Relaxed crystal structures

TeI (C2/m), relaxed in r2SCAN+D4:
{"group": "C2/m", "cell": {"a": 15.798, "b": 4.213, "c": 12.339, "beta": 129.29}, "sites": [["Te", "4i", 0.0826, 0, 0.3433], ["Te", "4i", 0.3014, 0, 0.6816], ["I", "4i", 0.1028, 0, 0.937], ["I", "4i", 0.3403, 0, 0.3115]]}

Hg3Te2I2 (I213), relaxed in r2SCAN+D4:
{"group": "I2_13", "cell": {"a": 10.055}, "sites": [["Hg", "12b", 0.3015, 0, 0.25], ["Te", "8a", 0.2668, 0.2668, 0.2668], ["I", "8a", 0.0061, 0.0061, 0.0061]]}

IrTeI (Pmmn), relaxed in r2SCAN+D4:
{"group": "Pmmn", "origin": 2, "cell": {"a": 3.966, "b": 5.223, "c": 8.379}, "sites": [["Ir", "2a", 0.25, 0.25, 0.1372], ["Te", "2b", 0.25, 0.75, 0.0667], ["I", "2b", 0.25, 0.75, 0.64]]}

IrTeI (C2/m), relaxed in r2SCAN+D4:
{"group": "C2/m", "cell": {"a": 14.158, "b": 3.917, "c": 6.984, "beta": 118.71}, "sites": [["Ir", "4i", 0.2508, 0, 0.7593], ["Te", "4i", 0.1435, 0, 0.9757], ["I", "4i", 0.3701, 0, 0.539]]}

IrTe2I (Pca21), relaxed in r2SCAN+D4:
{"group": "Pca2_1", "cell": {"a": 6.394, "b": 10.763, "c": 6.448}, "sites": [["Ir", "4a", 0.0122, 0.8587, 0], ["Te", "4a", 0.6254, 0.9202, 0.8821], ["Te", "4a", 0.3748, 0.7669, 0.1388], ["I", "4a", 0.9161, 0.6209, 0.1158]]}

IrTe2I (P21/c), relaxed in r2SCAN+D4:
{"group": "P2_1/c", "cell": {"a": 11.029, "b": 6.394, "c": 6.557, "beta": 99.05}, "sites": [["Ir", "4e", 0.8569, 0.0108, 0.7792], ["Te", "4e", 0.9153, 0.6296, 0.6652], ["Te", "4e", 0.7729, 0.3723, 0.8945], ["I", "4e", 0.6183, 0.9164, 0.8054]]}

IrTeI (Pnma), relaxed in r2SCAN+D4:
{"group": "Pnma", "cell": {"a": 13.145, "b": 3.981, "c": 6.098}, "sites": [["Ir", "4c", 0.1442, 0.25, 1.0149], ["Te", "4c", 0.8081, 0.25, 0.2479], ["I", "4c", 0.9538, 0.25, 0.7642]]}

RhTe2I (Pca21), relaxed in PBE+D3:
{"group": "Pca2_1", "cell": {"a": 6.353, "b": 10.462, "c": 6.422}, "sites": [["Rh", "4a", 0.013, 0.8541, 0], ["Te", "4a", 0.6272, 0.9197, 0.8797], ["Te", "4a", 0.377, 0.7591, 0.1378], ["I", "4a", 0.9143, 0.6133, 0.1287]]}

Bi2TeI (R-3m), relaxed in r2SCAN+D4:
{"group": "R-3m", "cell": {"a": 4.418, "c": 54.275}, "sites": [["Bi", "6c", 0, 0, 0.3181], ["Bi", "6c", 0, 0, 0.4313], ["Te", "6c", 0, 0, 0.0668], ["I", "6c", 0, 0, 0.1978]]}
